Relaxed crystal structures

GaZr2SbO8 (Immm), relaxed in r2SCAN:
{"group": "Immm", "cell": {"a": 6.655, "b": 6.785, "c": 6.312}, "sites": [["Sb", "2a", 0, 0, 0], ["Ga", "2c", 0.5, 0.5, 0], ["Zr", "4j", 0.5, 0, 0.2566], ["O", "4e", 0.2983, 0, 0], ["O", "4f", 0.2047, 0.5, 0], ["O", "8l", 0, 0.188, 0.2442]]}

ZrSnO4 (P2/c), relaxed in r2SCAN:
{"group": "P2/c", "cell": {"a": 14.601, "b": 5.729, "c": 5.239, "beta": 89.41}, "sites": [["Sn", "2e", 0, 0.1657, 0.25], ["Sn", "4g", 0.1624, 0.6676, 0.2441], ["Zr", "4g", 0.3293, 0.1831, 0.2572], ["Zr", "2f", 0.5, 0.6858, 0.25], ["O", "4g", 0.075, 0.1063, 0.9201], ["O", "4g", 0.0881, 0.6081, 0.9165], ["O", "4g", 0.2386, 0.6022, 0.5665], ["O", "4g", 0.2539, 0.1079, 0.5872], ["O", "4g", 0.4065, 0.1018, 0.9314], ["O", "4g", 0.4236, 0.6041, 0.9272]]}
